Relaxed structures: Bi(0001) on HfC(110) (rock salt structure)

The metal film is strained to fit the substrate, and the learned potential PET-MAD placed it. DFT then relaxed the substrate's upper half and the film's two nearest planes, with the rest of the film rigid.

The strained film alone (36 Bi atoms), relaxed in r2SCAN+rVV10:
36
Lattice="0 4.6302 0 -22.9185 0 0 0 0 29.3099" pbc="T T F"
Bi -14.878 2.244 13.488
Bi -22.068 3.326 13.711
Bi -18.144 0.975 13.801
Bi -3.097 1.052 13.814
Bi -11.822 3.484 14.018
Bi -7.797 1.08 14.071
Bi -20.857 1.005 15.345
Bi -1.723 3.36 15.345
Bi -16.94 3.284 15.437
Bi -13.041 1.169 15.632
Bi -9.101 3.411 15.636
Bi -5.347 1.052 15.833
Bi -17.932 1.063 18.092
Bi -10.293 1.063 18.092
Bi -2.653 1.063 18.092
Bi -21.752 3.378 18.092
Bi -14.113 3.378 18.092
Bi -6.473 3.378 18.092
Bi -15.386 1.063 19.705
Bi -7.746 1.063 19.705
Bi -0.107 1.063 19.705
Bi -19.206 3.378 19.705
Bi -11.566 3.378 19.705
Bi -3.927 3.378 19.705
Bi -20.479 1.063 22.103
Bi -12.839 1.063 22.103
Bi -5.2 1.063 22.103
Bi -16.659 3.378 22.103
Bi -9.02 3.378 22.103
Bi -1.38 3.378 22.103
Bi -17.932 1.063 23.716
Bi -10.293 1.063 23.716
Bi -2.653 1.063 23.716
Bi -21.752 3.378 23.716
Bi -14.113 3.378 23.716
Bi -6.473 3.378 23.716

The substrate's slab alone (35 C and 35 Hf atoms), relaxed in r2SCAN+rVV10:
70
Lattice="0 4.6302 0 -22.9185 0 0 0 0 29.3099" pbc="T T F"
C -19.644 2.315 5.5
C -16.37 2.315 5.5
C -13.096 2.315 5.5
C -9.822 2.315 5.5
C -6.548 2.315 5.5
C -3.274 2.315 5.5
C 0 2.315 5.5
Hf -19.645 0.001 5.58
Hf -16.371 0.001 5.58
Hf -13.097 0.001 5.58
Hf -9.822 0.001 5.58
Hf -6.548 0.001 5.58
Hf -3.274 0.001 5.58
Hf 0 0.001 5.58
C -21.282 0.001 7.022
C -18.008 0.001 7.022
C -14.734 0.001 7.022
C -11.46 0.001 7.022
C -8.186 0.001 7.022
C -4.912 0.001 7.022
C -1.637 0.001 7.022
Hf -21.281 2.316 7.056
Hf -18.007 2.316 7.056
Hf -14.733 2.316 7.056
Hf -11.459 2.316 7.056
Hf -8.185 2.316 7.056
Hf -4.911 2.316 7.056
Hf -1.637 2.316 7.056
Hf -19.644 0 8.716
Hf -16.37 0 8.716
Hf -13.096 0 8.716
Hf -9.822 0 8.716
Hf -6.548 0 8.716
Hf -3.274 0 8.716
Hf 0 0 8.716
C -19.644 2.315 8.716
C -16.37 2.315 8.716
C -13.096 2.315 8.716
C -9.822 2.315 8.716
C -6.548 2.315 8.716
C -3.274 2.315 8.716
C 0 2.315 8.716
C -21.281 0.001 10.41
C -18.007 0.001 10.41
C -14.733 0.001 10.41
C -11.459 0.001 10.41
C -8.185 0.001 10.41
C -4.911 0.001 10.41
C -1.637 0.001 10.41
Hf -21.282 2.316 10.376
Hf -18.008 2.316 10.376
Hf -14.734 2.316 10.376
Hf -11.46 2.316 10.376
Hf -8.186 2.316 10.376
Hf -4.912 2.316 10.376
Hf -1.637 2.316 10.376
Hf -19.644 0.001 11.852
Hf -16.37 0.001 11.852
Hf -13.096 0.001 11.852
Hf -9.822 0.001 11.852
Hf -6.548 0.001 11.852
Hf -3.274 0.001 11.852
Hf 0 0.001 11.852
C -19.644 2.315 11.931
C -16.37 2.315 11.931
C -13.096 2.315 11.931
C -9.822 2.315 11.931
C -6.548 2.315 11.931
C -3.274 2.315 11.931
C 0 2.315 11.931

The strained film alone (36 Bi atoms), relaxed in r2SCAN+rVV10:
36
Lattice="0 4.6302 0 -22.9185 0 0 0 0 29.3099" pbc="T T F"
Bi -22.323 1.456 13.941
Bi -14.684 1.456 13.941
Bi -7.044 1.456 13.941
Bi -18.504 3.771 13.941
Bi -10.864 3.771 13.941
Bi -3.225 3.771 13.941
Bi -19.743 1.457 15.557
Bi -12.103 1.457 15.557
Bi -4.464 1.457 15.557
Bi -15.923 3.772 15.557
Bi -8.283 3.772 15.557
Bi -0.644 3.772 15.557
Bi -17.099 1.451 18.042
Bi -9.46 1.451 18.042
Bi -1.82 1.451 18.042
Bi -20.919 3.766 18.042
Bi -13.28 3.766 18.042
Bi -5.64 3.766 18.042
Bi -22.192 1.451 19.655
Bi -14.553 1.451 19.655
Bi -6.913 1.451 19.655
Bi -18.372 3.766 19.655
Bi -10.733 3.766 19.655
Bi -3.094 3.766 19.655
Bi -19.646 1.451 22.053
Bi -12.006 1.451 22.053
Bi -4.367 1.451 22.053
Bi -15.826 3.766 22.053
Bi -8.187 3.766 22.053
Bi -0.547 3.766 22.053
Bi -17.099 1.451 23.666
Bi -9.46 1.451 23.666
Bi -1.82 1.451 23.666
Bi -20.919 3.766 23.666
Bi -13.28 3.766 23.666
Bi -5.64 3.766 23.666
